Relaxed structures from a DFT study of Mg on W's site in free-standing monolayer 2H-WSe2

They can include metastable forms and reference structures, such as a clean host or a free molecule. Learned potentials proposed many of the starting structures, and made any amorphous part.

A slab (MgSe72W35, net moment 2 μB), relaxed in rev-vdW-DF2:
108
Lattice="19.8263 0 0 -9.9132 17.1701 0 0 0 19" pbc="T T F"
Se 3.286 1.897 7.841
Se 6.612 1.91 7.818
Se 9.914 1.911 7.816
Se 13.216 1.91 7.818
Se 16.541 1.897 7.841
Se 0 2.044 7.817
Se -1.667 4.838 7.804
Se 1.668 4.838 7.804
Se 4.96 4.77 7.818
Se 8.262 4.77 7.819
Se 11.565 4.77 7.82
Se 14.867 4.77 7.818
Se -3.309 7.647 7.815
Se 3.31 7.647 7.814
Se 6.612 7.629 7.816
Se 9.914 7.63 7.819
Se 13.215 7.629 7.816
Se 0 7.656 7.816
Se -4.945 10.48 7.814
Se -1.648 10.495 7.813
Se 1.648 10.495 7.813
Se 4.945 10.48 7.814
Se 8.262 10.489 7.818
Se 11.565 10.489 7.818
Se -6.557 13.307 7.804
Se -3.282 13.342 7.816
Se 0 13.349 7.813
Se 3.283 13.342 7.816
Se 6.558 13.307 7.804
Se 9.914 13.376 7.841
Se -8.143 16.148 7.817
Se 8.143 16.148 7.817
Se -4.889 16.195 7.804
Se -1.635 16.212 7.814
Se 1.636 16.212 7.815
Se 4.89 16.195 7.804
Mg 0.001 -0.001 9.497
W 9.914 0.003 9.5
W 4.958 2.862 9.5
W 8.264 2.861 9.5
W 11.564 2.861 9.5
W 14.869 2.862 9.5
W -1.659 2.968 9.5
W 1.66 2.968 9.5
W -3.316 5.75 9.5
W 6.61 5.725 9.5
W 9.914 5.723 9.5
W 13.218 5.725 9.5
W 0 5.758 9.5
W 3.317 5.75 9.5
W -1.654 8.597 9.5
W 1.655 8.598 9.5
W 4.96 8.583 9.5
W 8.26 8.583 9.5
W 11.568 8.583 9.5
W 14.867 8.583 9.5
W -6.591 11.422 9.5
W -3.294 11.438 9.5
W 0 11.447 9.5
W 3.295 11.438 9.5
W 6.592 11.422 9.5
W 9.914 11.445 9.5
W -8.172 14.248 9.5
W 8.173 14.248 9.5
W -4.926 14.291 9.5
W -1.64 14.304 9.5
W 1.64 14.304 9.5
W 4.927 14.291 9.5
W -6.512 17.123 9.5
W 6.513 17.123 9.5
W -3.274 17.167 9.5
W 3.275 17.167 9.5
Se 3.286 1.897 11.159
Se 6.612 1.91 11.182
Se 9.914 1.911 11.184
Se 13.216 1.91 11.182
Se 16.542 1.896 11.159
Se 0.001 2.042 11.181
Se -1.667 4.837 11.196
Se 1.668 4.837 11.195
Se 4.96 4.77 11.182
Se 8.262 4.77 11.181
Se 11.565 4.77 11.181
Se 14.867 4.77 11.182
Se -3.309 7.647 11.186
Se 3.31 7.647 11.185
Se 6.612 7.629 11.184
Se 9.914 7.63 11.181
Se 13.215 7.629 11.184
Se 0 7.656 11.184
Se -4.945 10.48 11.186
Se -1.647 10.495 11.187
Se 1.648 10.495 11.186
Se 4.945 10.48 11.186
Se 8.262 10.489 11.182
Se 11.565 10.489 11.182
Se -6.557 13.307 11.196
Se -3.282 13.342 11.184
Se 0 13.349 11.187
Se 3.283 13.342 11.184
Se 6.558 13.307 11.196
Se 9.914 13.376 11.159
Se -8.144 16.149 11.181
Se 8.145 16.149 11.181
Se -4.889 16.195 11.196
Se -1.635 16.212 11.186
Se 1.636 16.212 11.186
Se 4.891 16.195 11.196

A slab (MgSe72W35, charge -1, net moment 3 μB), relaxed in rev-vdW-DF2:
108
Lattice="19.8263 0 0 -9.9132 17.1701 0 0 0 19" pbc="T T F"
Se 3.287 1.897 7.843
Se 6.61 1.907 7.819
Se 9.914 1.909 7.817
Se 13.217 1.906 7.82
Se 16.54 1.897 7.844
Se 0 2.02 7.808
Se -1.662 4.827 7.801
Se 1.662 4.827 7.801
Se 4.956 4.771 7.819
Se 8.261 4.769 7.82
Se 11.566 4.769 7.82
Se 14.871 4.77 7.819
Se -3.307 7.645 7.815
Se 3.307 7.645 7.815
Se 6.609 7.631 7.818
Se 9.913 7.632 7.821
Se 13.216 7.631 7.817
Se 0 7.652 7.817
Se -4.946 10.484 7.815
Se -1.648 10.496 7.813
Se 1.648 10.496 7.814
Se 4.946 10.484 7.816
Se 8.26 10.493 7.82
Se 11.567 10.493 7.82
Se -6.564 13.318 7.802
Se -3.287 13.344 7.818
Se 0 13.35 7.813
Se 3.287 13.344 7.818
Se 6.564 13.318 7.803
Se 9.913 13.375 7.844
Se -8.164 16.16 7.81
Se -4.902 16.196 7.801
Se -1.639 16.211 7.815
Se 1.639 16.211 7.815
Se 4.902 16.196 7.802
Se 8.164 16.161 7.811
Mg 0 0 9.499
W 9.913 0 9.499
W 4.959 2.863 9.5
W 8.263 2.859 9.499
W 11.564 2.859 9.499
W 14.868 2.863 9.5
W -1.661 2.963 9.5
W 1.662 2.963 9.5
W -3.309 5.748 9.499
W 3.309 5.748 9.499
W 6.607 5.726 9.499
W 9.913 5.723 9.499
W 13.219 5.726 9.499
W 0 5.752 9.499
W -4.957 8.585 9.499
W -1.654 8.598 9.499
W 1.654 8.598 9.499
W 4.956 8.585 9.5
W 8.258 8.585 9.5
W 11.568 8.585 9.5
W -6.589 11.431 9.5
W -3.294 11.439 9.499
W 0 11.447 9.499
W 3.294 11.439 9.5
W 6.589 11.43 9.501
W 9.913 11.445 9.501
W -8.177 14.249 9.501
W 8.178 14.25 9.502
W -4.932 14.295 9.5
W -1.64 14.304 9.499
W 1.64 14.303 9.5
W 4.932 14.294 9.501
W -6.515 17.127 9.501
W 6.516 17.127 9.501
W -3.281 17.161 9.499
W 3.28 17.161 9.5
Se 3.287 1.898 11.157
Se 6.61 1.907 11.18
Se 9.913 1.909 11.181
Se 13.217 1.907 11.18
Se 16.54 1.898 11.157
Se 0 2.019 11.19
Se -1.662 4.827 11.198
Se 1.662 4.827 11.198
Se 4.956 4.771 11.18
Se 8.261 4.769 11.178
Se 11.566 4.769 11.178
Se 14.871 4.771 11.179
Se -3.307 7.646 11.183
Se 3.306 7.645 11.184
Se 6.609 7.63 11.182
Se 9.913 7.631 11.179
Se 13.217 7.631 11.181
Se 0 7.652 11.181
Se -4.945 10.483 11.184
Se -1.648 10.495 11.185
Se 1.647 10.495 11.185
Se 4.945 10.483 11.184
Se 8.259 10.492 11.181
Se 11.567 10.493 11.18
Se -6.563 13.318 11.199
Se -3.286 13.344 11.181
Se 0 13.349 11.185
Se 3.286 13.344 11.182
Se 6.563 13.317 11.199
Se 9.913 13.375 11.159
Se -8.163 16.16 11.192
Se -4.901 16.196 11.199
Se -1.639 16.211 11.184
Se 1.638 16.211 11.184
Se 4.901 16.196 11.199
Se 8.165 16.161 11.191

A slab (MgSe72W35, charge -2, net moment 2 μB), relaxed in rev-vdW-DF2:
108
Lattice="19.8263 0 0 -9.9132 17.1701 0 0 0 19" pbc="T T F"
Se 6.604 1.904 7.82
Se 9.913 1.906 7.82
Se 13.222 1.903 7.821
Se 0.002 2.042 7.813
Se -1.659 4.839 7.796
Se 1.66 4.841 7.794
Se 4.95 4.766 7.822
Se 8.258 4.766 7.823
Se 11.568 4.766 7.823
Se 14.876 4.766 7.822
Se 6.607 7.628 7.82
Se 9.913 7.627 7.821
Se 13.219 7.628 7.82
Se -3.307 7.65 7.816
Se 0 7.661 7.817
Se 3.308 7.651 7.817
Se -4.948 10.489 7.813
Se -1.648 10.5 7.814
Se 1.649 10.5 7.815
Se 4.948 10.489 7.814
Se 8.257 10.487 7.823
Se 11.569 10.487 7.823
Se -6.585 13.329 7.816
Se -3.291 13.344 7.818
Se 3.291 13.344 7.819
Se 6.584 13.329 7.817
Se 9.913 13.343 7.819
Se 0 13.351 7.814
Se -8.174 16.166 7.814
Se -4.901 16.192 7.797
Se -1.64 16.209 7.817
Se 1.641 16.209 7.818
Se 4.903 16.193 7.8
Se 8.177 16.167 7.817
Se 3.269 1.887 7.857
Se 16.555 1.888 7.855
Mg 0.001 0.003 9.502
W 4.953 2.857 9.5
W 8.26 2.855 9.5
W 11.566 2.855 9.5
W 14.873 2.857 9.501
W -1.658 2.989 9.501
W 1.656 2.993 9.501
W 6.603 5.722 9.5
W 9.913 5.72 9.5
W 13.223 5.722 9.5
W -3.304 5.754 9.5
W 0.001 5.763 9.5
W 3.304 5.754 9.5
W -4.956 8.591 9.499
W -1.654 8.603 9.499
W 1.654 8.604 9.5
W 4.956 8.591 9.501
W 8.258 8.578 9.501
W 11.568 8.578 9.5
W -6.586 11.43 9.5
W -3.297 11.44 9.499
W 3.297 11.44 9.501
W 6.587 11.43 9.502
W 9.913 11.439 9.501
W 0 11.45 9.5
W 8.239 14.238 9.503
W 11.588 14.237 9.502
W -4.929 14.3 9.5
W -1.642 14.3 9.5
W 1.642 14.3 9.501
W 4.929 14.299 9.502
W -6.522 17.095 9.501
W 6.525 17.098 9.502
W -3.283 17.158 9.5
W 0 17.167 9.5
W 3.283 17.158 9.501
Se 3.27 1.888 11.145
Se 16.555 1.889 11.147
Se 6.604 1.904 11.18
Se 9.913 1.906 11.181
Se 13.222 1.904 11.181
Se 0.001 2.043 11.189
Se -1.659 4.841 11.204
Se 1.659 4.842 11.206
Se 4.95 4.766 11.179
Se 8.258 4.766 11.177
Se 11.568 4.766 11.177
Se 14.876 4.766 11.178
Se 6.606 7.628 11.181
Se 9.913 7.627 11.18
Se 13.22 7.628 11.18
Se -3.307 7.651 11.183
Se 0 7.661 11.182
Se 3.307 7.651 11.184
Se -4.948 10.488 11.186
Se -1.649 10.5 11.185
Se 1.648 10.5 11.185
Se 4.947 10.489 11.188
Se 8.257 10.486 11.179
Se 11.57 10.486 11.178
Se -6.583 13.328 11.185
Se -3.29 13.343 11.182
Se 3.29 13.344 11.184
Se 6.584 13.328 11.187
Se 9.913 13.342 11.185
Se 0 13.35 11.186
Se -8.173 16.166 11.189
Se -4.9 16.192 11.204
Se -1.64 16.209 11.183
Se 1.64 16.209 11.184
Se 4.902 16.193 11.204
Se 8.176 16.167 11.189
